Relaxed structures from a DFT study of these cases:
- an O vacancy with added H near the interface of amorphous HfO2 on amorphous SiO2
- an O vacancy near the interface of amorphous HfO2 on amorphous SiO2

They can include metastable forms and reference structures, such as a clean host or a free molecule. Learned potentials proposed many of the starting structures, and made any amorphous part.

A periodic cell (HHf40O149Si35, net moment 1 μB), relaxed in r2SCAN:
225
Lattice="11 0 0 0 11 0 0 0 24.3671" pbc="T T T"
O 7.035 3.698 0.067
Hf 8.053 7.355 0.148
Si 7.992 2.382 0.183
Hf 3.316 10.764 0.222
O 0.787 8.739 0.53
O 1.212 3.268 0.554
O 7.019 1.268 0.925
Hf 4.339 7.608 0.898
O 9.307 2.81 1.075
Hf 10.611 4.625 1.155
O 6.255 8.007 1.211
O 1.635 0.275 1.251
Hf 10.817 10.391 1.348
O 9.059 8.726 1.385
O 8.729 5.849 1.508
Hf 7.271 10.083 1.473
O 3.994 0.887 1.863
O 3.424 9.275 1.894
O 9.018 0.152 1.965
Hf 2.238 2.104 2.056
O 0.673 5.877 2.28
O 4.19 3.384 2.495
O 3.469 6.706 2.475
Hf 5.668 1.954 2.665
O 0.179 1.427 2.905
O 5.847 10.771 2.919
O 7.384 3.021 2.983
O 0.225 9.136 2.979
Hf 9.246 1.889 3.095
O 9.836 4.127 3.225
Hf 7.919 4.983 3.242
Hf 1.671 7.653 3.231
O 7.55 9.101 3.279
O 1.554 3.476 3.394
Hf 9.361 8.269 3.389
Hf 3.753 10.457 3.512
Hf 4.03 5.079 3.665
O 5.996 5.5 3.666
O 2.557 1.003 3.91
O 8.182 0.585 4.343
Hf 0.412 4.997 4.324
O 8.391 6.665 4.346
O 10.954 7.116 4.398
O 2.771 8.764 4.502
O 5.339 1.656 4.588
O 2.217 5.98 4.592
Hf 6.704 10.062 4.835
Hf 1.124 1.975 4.965
O 10.012 2.316 5.155
O 4.714 10.159 5.239
O 3.906 3.869 5.303
O 9.271 9.1 5.278
O 7.683 4.428 5.46
O 6.172 8.15 5.483
O 0.298 0.152 5.643
O 4.474 6.295 5.588
O 1.296 3.861 5.812
Hf 6.551 6.195 5.767
O 10.211 5.309 6.021
Hf 9.22 0.33 6.05
Hf 9.851 7.317 6.2
Hf 4.162 8.36 6.184
Hf 4.445 2.147 6.293
O 2.421 1.59 6.598
Hf 9.137 3.614 6.58
Hf 2.791 5.151 6.573
O 7.315 10.639 6.678
O 8.417 1.824 7.139
O 8.093 6.821 7.071
O 0.491 8.082 7.093
Hf 0.863 10.135 7.222
O 2.782 9.634 7.429
O 5.953 2.842 7.48
O 4.879 0.544 7.557
O 3.273 6.949 7.577
O 9.833 10.294 7.731
O 3.455 3.668 7.886
O 0.038 3.078 8.007
O 1.272 5.546 7.989
O 5.895 5.769 7.984
O 5.106 8.717 7.954
Hf 6.796 0.957 8.195
Hf 1.869 2.271 8.48
O 8.839 4.262 8.477
O 0.87 0.506 8.685
Hf 1.667 7.465 8.744
Hf 7.822 6.051 8.951
Hf 4.086 10.318 9.006
Hf 5.214 3.922 9.123
Hf 10.872 4.66 9.225
O 9.824 6.518 9.247
Hf 4.874 7.283 9.365
O 3.307 1.261 9.488
O 8.456 1.113 9.606
O 0.438 8.972 9.596
O 6.16 10.441 9.556
O 3.19 8.41 9.73
Hf 10.101 10.799 9.715
O 6.903 7.562 9.829
O 6.012 2.213 9.989
O 3.979 5.554 10.092
O 6.91 4.612 10.153
O 1.483 3.556 10.284
Hf 8.035 2.91 10.532
O 1.102 6.295 10.455
O 9.069 9.26 10.641
O 9.894 3.725 10.865
Hf 10.428 7.685 10.892
Hf 7.062 9.348 10.979
O 10.758 0.906 11.164
O 3.971 10.654 11.225
Hf 4.118 1.824 11.345
O 5.123 8.367 11.296
Hf 2.559 5.157 11.539
Hf 0.304 2.61 11.863
H 3.745 3.672 11.906
O 8.965 6.658 11.875
O 7.324 10.893 12.144
Si 4.199 9.382 12.194
O 2.282 1.737 12.312
O 7.876 2.436 12.391
O 0.399 7.82 12.577
O 5.426 1.643 12.794
Si 6.973 1.215 12.992
O 1.034 4.372 12.958
O 7.263 8.231 12.982
O 2.901 8.833 12.981
O 3.437 6.042 13.056
Si 8.392 7.068 13.308
O 5.22 9.791 13.42
O 0.291 2.017 13.786
Si 1.78 1.414 13.851
O 7.7 5.874 14.14
Si 0.072 7.562 14.129
Si 6.174 8.717 14.149
O 1.748 10.855 14.123
O 9.623 4.157 14.263
O 9.47 7.797 14.283
Si 0.226 4.524 14.419
Si 4.313 6.116 14.408
O 5.364 7.365 14.441
Si 2.264 9.375 14.382
O 7.37 0.957 14.545
O 5.045 4.676 14.601
O 0.407 6.102 14.678
O 2.796 2.135 14.86
O 1.001 8.569 14.961
Si 8.39 4.783 15.13
O 7.061 9.425 15.299
O 3.39 9.36 15.539
O 7.207 3.831 15.727
Si 7.647 10.912 15.724
O 0.686 3.868 15.821
O 3.478 6.35 15.793
Si 5.592 3.939 15.946
O 4.947 2.475 16.221
O 9.203 10.97 16.21
Si 3.403 2.015 16.353
O 9.099 5.494 16.396
O 3.132 0.544 16.934
O 0.33 1.429 16.864
Si 3.379 9.967 17.033
O 6.838 0.325 17.056
Si 0.908 2.947 17.121
O 5.066 4.824 17.221
Si 4.234 6.228 17.231
O 2.516 2.951 17.337
Si 10.008 0.669 17.44
O 5.385 7.342 17.453
O 4.803 9.82 17.696
Si 8.97 5.737 17.978
O 2.385 9.113 17.978
O 9.161 1.821 18.236
Si 6.186 10.398 18.186
O 7.69 6.597 18.306
O 3.144 6.526 18.391
O 0.19 3.464 18.486
O 10.266 6.538 18.498
O 7.053 9.076 18.549
Si 6.486 7.559 18.617
O 10.348 10.567 18.583
O 8.745 4.348 18.759
Si 9.71 3.108 19.068
Si 2.618 7.924 19.064
O 5.964 0.277 19.503
O 1.232 7.64 19.775
Si 10.695 7.233 19.885
O 5.914 7.169 20.084
Si 9.881 10.198 20.097
O 3.654 8.431 20.219
O 9.863 8.588 20.221
O 8.411 10.768 20.44
Si 7.008 0.519 20.693
O 9.681 2.866 20.683
O 7.203 2.106 20.806
O 10.491 6.165 21.096
Si 4.723 7.582 21.1
O 10.905 10.892 21.154
Si 8.363 2.86 21.633
O 3.935 6.295 21.686
O 7.822 4.334 22.002
O 6.321 10.977 22.042
O 5.403 8.498 22.273
Si 0.43 0.337 22.611
O 1 1.875 22.576
O 5.207 4.24 22.65
O 1.045 7.501 22.616
Si 10.671 6.579 22.657
O 2.599 4.122 22.767
Si 3.88 5.156 22.857
O 1.735 10.29 22.928
O 8.545 2.052 23.045
Si 6.14 9.733 23.023
Si 6.694 4.639 23.138
O 9.428 7.452 23.139
Si 1.978 2.807 23.496
Si 1.594 8.689 23.528
O 6.784 6.17 23.554
O 10.777 5.335 23.7
O 10.448 0.045 23.831
O 7.518 9.346 23.784
O 3.187 8.632 23.852
O 3.109 1.799 24.086
O 3.934 5.935 24.266
O 5.277 10.256 24.314

A periodic cell (HHf40O149Si35, charge +2, net moment 1 μB), relaxed in r2SCAN:
225
Lattice="11 0 0 0 11 0 0 0 24.3671" pbc="T T T"
O 6.951 3.698 0.033
Si 7.929 2.396 0.11
Hf 7.977 7.374 0.057
Hf 3.226 10.769 0.182
O 0.699 8.691 0.435
O 1.112 3.281 0.538
O 6.987 1.276 0.9
Hf 4.287 7.616 0.861
O 9.257 2.833 0.983
Hf 10.56 4.673 1.081
O 1.541 0.27 1.238
O 6.202 8.044 1.182
Hf 10.747 10.327 1.208
O 9.006 8.739 1.324
O 8.673 5.873 1.413
Hf 7.241 10.107 1.425
O 3.94 0.891 1.807
O 9.029 0.18 1.921
O 3.315 9.258 1.869
Hf 2.2 2.126 1.994
O 0.654 5.903 2.232
O 4.204 3.389 2.454
O 3.449 6.724 2.479
Hf 5.659 1.966 2.577
O 0.206 1.633 2.907
O 7.361 3.056 2.913
O 0.198 9.154 2.901
O 5.789 10.784 2.863
Hf 9.243 1.95 3.002
O 9.801 4.184 3.148
Hf 7.861 5.026 3.119
Hf 1.652 7.693 3.167
Hf 9.339 8.31 3.33
O 7.548 9.183 3.252
O 1.688 3.582 3.391
Hf 3.694 10.474 3.452
Hf 3.966 5.065 3.622
O 5.939 5.528 3.606
O 2.555 1.046 3.852
O 8.171 0.66 4.286
Hf 0.405 5.031 4.251
O 8.339 6.699 4.253
O 10.938 7.144 4.329
O 5.444 1.664 4.55
O 2.705 8.809 4.486
O 2.193 6.011 4.617
Hf 6.655 10.156 4.759
Hf 1.136 2.06 4.886
O 10.001 2.406 5.115
O 9.316 9.141 5.232
O 4.655 10.215 5.198
O 3.938 3.904 5.343
O 7.571 4.461 5.392
O 6.141 8.226 5.378
O 0.301 0.24 5.532
O 4.447 6.349 5.566
Hf 6.527 6.277 5.649
O 1.268 3.873 5.847
O 10.173 5.323 5.883
Hf 9.243 0.416 5.957
Hf 9.851 7.343 6.113
Hf 4.13 8.392 6.104
Hf 4.561 2.165 6.214
Hf 9.03 3.712 6.45
O 2.536 1.588 6.481
Hf 2.778 5.181 6.564
O 7.342 10.684 6.612
O 8.096 6.867 6.975
O 8.507 1.873 7.131
O 0.428 8.146 7.064
Hf 0.854 10.159 7.061
O 2.72 9.494 7.415
O 6.074 2.852 7.531
O 4.897 0.643 7.563
O 3.384 6.894 7.687
O 9.868 10.43 7.699
O 5.139 8.828 7.815
O 1.238 5.674 7.942
O 5.968 5.764 7.927
O 3.508 3.737 7.98
Hf 6.88 0.919 8.11
O 9.124 4.439 8.327
Hf 2.082 2.121 8.365
O 0.396 3.069 8.479
O 1.01 0.425 8.573
Hf 1.707 7.623 8.652
Hf 7.92 6.12 8.863
Hf 5.331 4.048 9.001
Hf 4.159 10.258 8.98
O 9.864 6.703 9.248
Hf 0.011 4.782 9.308
Hf 4.928 7.422 9.277
O 8.421 1.241 9.647
O 6.246 10.587 9.559
O 3.344 1.291 9.655
O 6.977 7.654 9.707
O 3.207 8.458 9.743
O 0.429 9.093 9.655
Hf 10.21 10.891 9.671
O 7.097 4.61 9.994
O 4.304 5.512 10.332
O 5.688 2.543 10.357
O 1.123 6.574 10.367
Hf 8.057 2.93 10.677
O 9.1 9.397 10.68
O 1.472 4.105 10.841
Hf 10.405 7.772 10.852
Hf 7.055 9.358 10.944
O 10.978 1.113 10.997
O 9.857 3.785 10.962
H 4.717 5.577 11.208
O 4.114 10.544 11.305
O 5.175 8.2 11.369
Hf 4.237 1.554 11.487
O 8.909 6.67 11.711
Hf 0.351 2.747 11.957
Hf 1.886 5.683 12.089
Si 4.244 9.204 12.227
O 7.229 10.838 12.221
O 2.505 2.106 12.409
O 7.856 2.382 12.511
O 0.492 7.122 12.661
O 2.831 8.686 12.843
O 7.225 8.138 12.948
O 5.42 1.545 13.044
Si 6.988 1.146 13.135
O 3.482 5.968 13.218
Si 8.339 6.955 13.171
O 0.885 4.472 13.397
O 5.146 9.603 13.539
O 0.4 1.905 13.776
Si 1.946 1.51 13.873
O 2.189 10.933 13.867
O 7.73 5.688 13.955
O 9.445 7.704 14.103
Si 0.024 7.467 14.214
Si 6.221 8.595 14.197
Si 2.249 9.383 14.217
O 7.463 0.875 14.648
Si 4.373 6.021 14.576
O 5.481 7.219 14.581
O 0.785 8.821 14.585
O 5.035 4.547 14.727
O 9.649 4.177 14.773
Si 0.203 4.621 14.909
O 2.81 2.203 15.014
O 0.377 6.226 15.167
Si 8.271 4.877 15.269
O 7.189 9.313 15.264
O 3.212 9.1 15.459
Si 7.796 10.768 15.754
O 7.194 3.83 15.864
O 3.552 6.274 15.957
Si 5.584 3.801 16.074
O 9.374 10.858 16.135
O 0.818 3.874 16.172
O 5.05 2.286 16.282
Si 3.5 1.863 16.441
O 8.634 5.956 16.422
O 3.236 0.334 16.808
O 0.457 1.315 16.904
Si 3.459 9.759 16.912
O 7.067 0.089 17.149
Si 1.063 2.776 17.348
O 4.98 9.563 17.327
Si 10.102 0.559 17.415
O 4.968 4.588 17.363
Si 4.273 6.059 17.409
O 2.666 2.706 17.543
O 5.545 7.024 17.643
Si 8.95 5.791 18.002
O 2.515 9.011 17.971
Si 6.227 10.147 18.133
O 9.241 1.706 18.192
O 9.013 4.234 18.345
O 10.287 6.598 18.398
O 3.185 6.444 18.539
O 10.356 10.431 18.547
O 0.359 3.184 18.743
O 7.049 8.857 18.666
O 7.778 6.364 18.908
Si 6.532 7.34 18.88
Si 9.767 3 19.023
Si 2.639 7.876 19.118
O 5.843 0.059 19.401
O 1.205 7.671 19.748
Si 10.673 7.24 19.832
Si 9.816 10.157 20.054
O 9.813 8.555 20.238
O 5.835 7.065 20.303
O 3.634 8.442 20.281
O 8.334 10.738 20.341
Si 6.889 0.422 20.574
O 9.491 2.892 20.615
O 7.041 2.018 20.685
O 10.456 6.135 21.01
O 10.826 10.91 21.084
Si 4.619 7.562 21.221
Si 8.161 2.818 21.532
O 3.749 6.318 21.766
O 7.611 4.285 21.909
O 6.217 10.904 21.943
O 5.302 8.45 22.409
Si 0.351 0.342 22.536
O 0.903 1.882 22.537
O 0.976 7.516 22.517
Si 10.61 6.578 22.565
O 5.062 4.239 22.673
O 2.463 4.135 22.765
Si 3.741 5.152 22.897
O 1.659 10.3 22.88
O 8.39 2.032 22.957
Si 6.055 9.746 23.017
Si 6.566 4.629 23.104
O 9.35 7.432 23.053
Si 1.529 8.684 23.444
Si 1.857 2.813 23.471
O 6.697 6.158 23.531
O 10.736 5.356 23.63
O 10.352 0.034 23.739
O 3.109 8.643 23.826
O 7.457 9.387 23.755
O 2.99 1.819 24.091
O 3.827 5.915 24.317
O 5.204 10.313 24.295

A periodic cell (HHf40O149Si35, charge -1), relaxed in r2SCAN:
225
Lattice="11 0 0 0 11 0 0 0 24.3671" pbc="T T T"
O 7.04 3.703 0.061
Si 7.993 2.383 0.187
Hf 8.061 7.348 0.168
Hf 3.334 10.781 0.207
O 1.238 3.265 0.552
O 0.806 8.764 0.554
O 7.012 1.271 0.912
Hf 4.344 7.622 0.894
O 9.311 2.806 1.073
O 1.658 0.296 1.224
Hf 10.609 4.616 1.161
O 6.262 8.003 1.215
O 9.055 8.725 1.392
Hf 10.833 10.437 1.385
O 8.738 5.831 1.502
Hf 7.271 10.086 1.474
O 4.001 0.902 1.854
O 3.448 9.293 1.876
O 9.002 0.157 1.962
Hf 2.243 2.109 2.07
O 0.674 5.869 2.273
O 4.174 3.393 2.502
O 3.469 6.718 2.461
Hf 5.664 1.967 2.681
O 0.161 1.362 2.866
O 5.852 10.789 2.917
O 7.387 3.021 2.979
O 0.227 9.154 2.986
Hf 9.246 1.887 3.109
O 9.84 4.118 3.225
Hf 1.665 7.655 3.222
Hf 7.927 4.984 3.268
O 7.549 9.117 3.283
O 1.51 3.445 3.397
Hf 9.361 8.287 3.401
Hf 3.756 10.464 3.506
Hf 4.044 5.103 3.674
O 6.007 5.506 3.661
O 2.546 0.999 3.904
Hf 0.414 4.994 4.326
O 8.408 6.679 4.334
O 8.193 0.588 4.35
O 10.964 7.124 4.391
O 2.778 8.772 4.472
O 5.335 1.677 4.595
O 2.218 5.983 4.572
Hf 6.701 10.073 4.846
Hf 1.139 1.966 5.002
O 10.033 2.31 5.15
O 4.713 10.174 5.228
O 3.904 3.884 5.292
O 9.286 9.11 5.285
O 7.709 4.444 5.458
O 6.174 8.159 5.475
O 4.476 6.307 5.571
O 0.315 0.148 5.694
O 1.302 3.873 5.806
Hf 6.555 6.207 5.791
O 10.222 5.319 6.017
Hf 9.23 0.321 6.065
Hf 9.877 7.325 6.208
Hf 4.152 8.38 6.177
Hf 4.456 2.184 6.323
O 2.428 1.62 6.61
Hf 9.167 3.612 6.602
Hf 2.79 5.164 6.576
O 7.314 10.65 6.678
O 8.422 1.829 7.128
O 8.115 6.844 7.062
O 0.509 8.064 7.117
Hf 0.861 10.116 7.284
O 2.796 9.693 7.405
O 5.956 2.859 7.504
O 3.246 6.988 7.532
O 4.881 0.564 7.551
O 9.813 10.287 7.747
O 3.459 3.682 7.872
O 5.912 5.826 7.942
O 5.114 8.753 7.919
O 0.026 3.096 7.99
O 1.289 5.523 8.002
Hf 6.789 0.987 8.199
Hf 1.869 2.284 8.51
O 8.822 4.262 8.48
O 0.851 0.525 8.722
Hf 1.689 7.432 8.796
Hf 7.817 6.053 8.935
Hf 4.085 10.357 9.016
Hf 5.153 3.949 9.197
Hf 10.865 4.667 9.254
O 9.808 6.511 9.254
Hf 4.914 7.338 9.334
O 3.307 1.277 9.497
O 6.164 10.447 9.549
O 8.44 1.131 9.602
O 0.452 8.964 9.584
O 3.213 8.451 9.704
Hf 10.073 10.805 9.736
O 6.936 7.578 9.827
O 5.992 2.217 10.004
O 3.976 5.649 9.972
O 6.884 4.64 10.156
O 1.427 3.503 10.289
Hf 7.994 2.924 10.537
O 1.085 6.266 10.455
O 9.074 9.246 10.641
O 9.861 3.716 10.866
Hf 10.46 7.669 10.903
Hf 7.071 9.364 10.977
O 10.669 0.879 11.216
O 3.978 10.661 11.223
O 5.146 8.375 11.289
Hf 4.074 1.893 11.401
Hf 2.756 4.92 11.438
Hf 0.248 2.589 11.9
O 9.02 6.648 11.925
O 7.33 10.911 12.14
Si 4.212 9.389 12.182
O 2.191 1.618 12.288
O 7.858 2.455 12.402
H 3.56 3.492 12.39
O 0.391 7.923 12.594
O 5.414 1.653 12.818
O 3.538 5.977 12.943
Si 6.96 1.225 12.992
O 1.017 4.285 12.968
O 7.296 8.237 12.986
O 2.935 8.817 12.993
Si 8.427 7.084 13.34
O 5.239 9.793 13.41
Si 1.73 1.35 13.844
O 0.234 1.931 13.809
Si 0.089 7.571 14.13
Si 6.182 8.708 14.133
O 7.726 5.896 14.18
O 1.741 10.803 14.188
O 9.611 4.126 14.259
Si 4.34 6.087 14.324
O 9.49 7.824 14.325
Si 0.22 4.504 14.391
O 5.377 7.352 14.406
Si 2.302 9.332 14.401
O 7.366 0.953 14.546
O 5.09 4.663 14.567
O 0.387 6.085 14.621
O 2.759 2.107 14.827
O 1.067 8.499 15.004
Si 8.401 4.768 15.137
O 7.051 9.414 15.304
O 3.441 9.338 15.555
O 7.213 3.825 15.744
O 3.479 6.325 15.705
Si 7.625 10.905 15.724
O 0.666 3.868 15.812
Si 5.593 3.936 15.925
O 4.926 2.479 16.19
O 9.172 10.963 16.237
Si 3.383 2.011 16.311
O 9.137 5.447 16.408
O 3.133 0.542 16.911
O 0.31 1.427 16.869
O 6.79 0.319 17.043
Si 3.373 9.968 17.037
Si 0.893 2.947 17.105
O 5.051 4.833 17.186
Si 4.212 6.235 17.154
O 2.502 2.942 17.311
O 5.352 7.361 17.399
Si 9.991 0.671 17.45
O 4.761 9.828 17.779
Si 8.954 5.729 17.975
O 2.349 9.123 17.962
O 9.147 1.826 18.249
O 7.646 6.577 18.226
Si 6.171 10.397 18.194
O 3.114 6.535 18.31
O 0.18 3.47 18.475
O 10.223 6.557 18.515
O 7.042 9.067 18.522
Si 6.459 7.553 18.563
O 10.345 10.575 18.597
O 8.735 4.357 18.79
Si 2.602 7.916 19.025
Si 9.706 3.114 19.073
O 5.985 0.281 19.512
O 1.23 7.614 19.758
Si 10.69 7.233 19.897
O 5.899 7.157 20.035
Si 9.89 10.205 20.113
O 3.643 8.41 20.183
O 9.88 8.597 20.245
O 8.415 10.762 20.454
Si 7.021 0.525 20.705
O 9.693 2.87 20.688
O 7.217 2.112 20.808
O 10.498 6.165 21.107
Si 4.723 7.58 21.066
O 10.906 10.908 21.167
Si 8.375 2.868 21.639
O 3.943 6.295 21.669
O 7.832 4.342 22.002
O 6.331 10.989 22.053
O 5.413 8.51 22.223
Si 0.432 0.347 22.628
O 1.001 1.884 22.58
O 5.216 4.248 22.642
O 1.042 7.512 22.633
Si 10.677 6.577 22.671
O 2.608 4.129 22.757
Si 3.888 5.164 22.848
O 1.735 10.296 22.928
O 8.553 2.057 23.047
Si 6.151 9.724 23.012
Si 6.702 4.648 23.138
O 9.431 7.443 23.151
Si 1.998 2.808 23.491
O 6.787 6.179 23.549
Si 1.596 8.702 23.544
O 10.789 5.327 23.702
O 10.454 0.054 23.849
O 3.195 8.638 23.839
O 7.524 9.332 23.773
O 3.146 1.794 24.032
O 3.94 5.948 24.252
O 5.288 10.237 24.305

A periodic cell (HHf40O149Si35, net moment 1 μB), relaxed in r2SCAN:
225
Lattice="11 0 0 0 11 0 0 0 24.3671" pbc="T T T"
O 7.038 3.697 0.074
Si 7.995 2.38 0.188
Hf 8.053 7.353 0.159
Hf 3.319 10.766 0.222
O 0.798 8.741 0.549
O 1.215 3.269 0.56
O 7.02 1.266 0.926
Hf 4.341 7.609 0.901
O 9.31 2.806 1.081
Hf 10.61 4.62 1.161
O 6.256 8.009 1.223
O 1.64 0.277 1.257
O 9.056 8.723 1.397
Hf 10.822 10.399 1.364
O 8.73 5.841 1.509
Hf 7.271 10.083 1.48
O 3.996 0.891 1.863
O 3.433 9.279 1.888
O 9.016 0.151 1.973
Hf 2.241 2.107 2.061
O 0.669 5.877 2.285
O 4.184 3.385 2.503
O 3.465 6.709 2.476
Hf 5.667 1.957 2.672
O 0.175 1.414 2.909
O 5.846 10.78 2.923
O 7.384 3.02 2.983
O 0.221 9.139 2.991
Hf 9.245 1.887 3.105
O 9.835 4.125 3.233
Hf 7.918 4.98 3.243
Hf 1.661 7.649 3.227
O 7.55 9.114 3.292
O 1.544 3.473 3.398
Hf 9.356 8.276 3.404
Hf 3.748 10.46 3.508
Hf 4.028 5.085 3.67
O 5.995 5.502 3.661
O 2.556 1.007 3.912
Hf 0.409 4.996 4.331
O 8.384 6.668 4.347
O 8.183 0.586 4.355
O 10.949 7.114 4.406
O 2.768 8.766 4.49
O 5.347 1.669 4.597
O 2.214 5.983 4.593
Hf 6.696 10.075 4.844
Hf 1.124 1.974 4.973
O 10.01 2.314 5.163
O 4.706 10.171 5.235
O 3.902 3.877 5.31
O 9.281 9.1 5.296
O 7.681 4.429 5.457
O 6.164 8.158 5.473
O 4.477 6.295 5.586
O 0.3 0.153 5.663
O 1.295 3.866 5.815
Hf 6.551 6.203 5.753
O 10.207 5.306 6.03
Hf 9.219 0.329 6.064
Hf 9.852 7.312 6.213
Hf 4.148 8.367 6.165
Hf 4.449 2.164 6.301
O 2.427 1.61 6.598
Hf 9.129 3.611 6.585
Hf 2.784 5.156 6.579
O 7.313 10.638 6.689
O 8.408 1.823 7.147
O 8.084 6.822 7.07
O 0.494 8.063 7.115
Hf 0.857 10.111 7.23
O 2.792 9.68 7.396
O 5.952 2.867 7.497
O 3.238 6.98 7.542
O 4.885 0.559 7.553
O 9.829 10.298 7.748
O 3.45 3.676 7.908
O 5.101 8.739 7.93
O 0.019 3.066 7.992
O 1.274 5.525 8.002
O 5.89 5.762 7.988
Hf 6.792 0.965 8.209
Hf 1.845 2.262 8.479
O 8.82 4.252 8.486
O 0.889 0.484 8.698
Hf 1.665 7.433 8.777
Hf 7.819 6.053 8.95
Hf 4.065 10.336 8.986
Hf 5.205 3.956 9.125
Hf 10.858 4.647 9.23
O 9.813 6.512 9.24
Hf 4.886 7.326 9.348
O 3.326 1.293 9.494
O 8.45 1.108 9.624
O 0.434 8.95 9.606
O 6.135 10.446 9.572
O 3.188 8.441 9.707
Hf 10.101 10.789 9.731
O 6.915 7.579 9.819
O 6.004 2.221 9.987
O 3.945 5.638 10.008
O 6.895 4.624 10.164
O 1.452 3.53 10.257
Hf 8.021 2.912 10.539
O 1.067 6.251 10.468
O 9.065 9.255 10.654
H 4.028 3.609 10.818
O 9.882 3.713 10.872
Hf 10.423 7.665 10.903
Hf 7.059 9.352 10.987
O 10.772 0.903 11.164
O 3.926 10.63 11.247
O 5.122 8.358 11.291
Hf 4.125 1.765 11.367
Hf 2.611 5.092 11.493
Hf 0.302 2.611 11.878
O 8.965 6.64 11.892
Si 4.185 9.349 12.199
O 7.315 10.896 12.156
O 2.294 1.753 12.326
O 7.864 2.441 12.402
O 0.383 7.852 12.585
O 5.422 1.643 12.826
Si 6.975 1.216 13.009
O 1.026 4.359 12.961
O 3.518 5.928 13.021
O 7.263 8.219 12.985
O 2.913 8.763 13.004
Si 8.392 7.057 13.322
O 5.213 9.771 13.417
O 0.292 1.972 13.789
Si 1.791 1.402 13.859
Si 0.066 7.575 14.135
O 1.821 10.839 14.104
O 7.705 5.863 14.164
Si 6.169 8.7 14.15
O 9.632 4.15 14.267
O 9.462 7.795 14.297
Si 0.233 4.534 14.417
Si 4.344 6.066 14.397
O 5.368 7.34 14.435
Si 2.283 9.347 14.393
O 7.375 0.952 14.559
O 5.091 4.638 14.616
O 0.412 6.112 14.672
O 2.797 2.138 14.87
O 0.994 8.582 14.972
Si 8.403 4.768 15.146
O 7.051 9.415 15.301
O 3.402 9.324 15.558
Si 7.641 10.898 15.735
O 7.23 3.813 15.763
O 0.698 3.87 15.814
O 3.485 6.305 15.768
Si 5.613 3.917 15.977
O 9.194 10.958 16.226
O 4.949 2.46 16.25
Si 3.4 2.006 16.364
O 9.129 5.474 16.405
O 3.115 0.529 16.923
O 0.318 1.434 16.862
Si 3.37 9.954 17.044
O 6.825 0.312 17.061
Si 0.903 2.95 17.118
O 5.075 4.819 17.234
Si 4.223 6.213 17.218
O 2.509 2.939 17.349
Si 10.001 0.671 17.448
O 5.355 7.348 17.446
O 4.784 9.826 17.732
Si 8.963 5.736 17.98
O 2.369 9.102 17.981
O 9.153 1.824 18.241
Si 6.177 10.394 18.201
O 7.664 6.588 18.253
O 3.121 6.51 18.367
O 0.179 3.473 18.478
O 10.243 6.55 18.512
Si 6.469 7.549 18.602
O 7.04 9.067 18.552
O 10.352 10.575 18.594
O 8.734 4.354 18.776
Si 9.703 3.113 19.071
Si 2.61 7.906 19.058
O 5.97 0.28 19.514
O 1.231 7.622 19.782
Si 10.69 7.233 19.898
O 5.915 7.149 20.074
Si 9.886 10.204 20.107
O 3.656 8.409 20.206
O 9.87 8.594 20.236
O 8.414 10.77 20.446
Si 7.014 0.523 20.703
O 9.684 2.87 20.686
O 7.207 2.11 20.814
O 10.485 6.165 21.107
Si 4.729 7.572 21.093
O 10.907 10.897 21.165
Si 8.368 2.865 21.64
O 3.941 6.29 21.69
O 7.826 4.338 22.011
O 6.329 10.982 22.052
O 5.41 8.5 22.257
Si 0.43 0.338 22.623
O 0.998 1.876 22.586
O 1.041 7.502 22.628
O 5.21 4.237 22.658
Si 10.669 6.577 22.667
O 2.6 4.122 22.77
Si 3.883 5.154 22.863
O 1.734 10.29 22.939
Si 6.143 9.729 23.022
O 8.551 2.055 23.05
Si 6.696 4.64 23.147
O 9.427 7.45 23.152
Si 1.98 2.808 23.501
Si 1.595 8.688 23.54
O 6.781 6.171 23.564
O 10.778 5.331 23.707
O 10.449 0.042 23.844
O 7.517 9.341 23.788
O 3.191 8.629 23.851
O 3.113 1.799 24.086
O 3.935 5.934 24.271
O 5.277 10.249 24.312
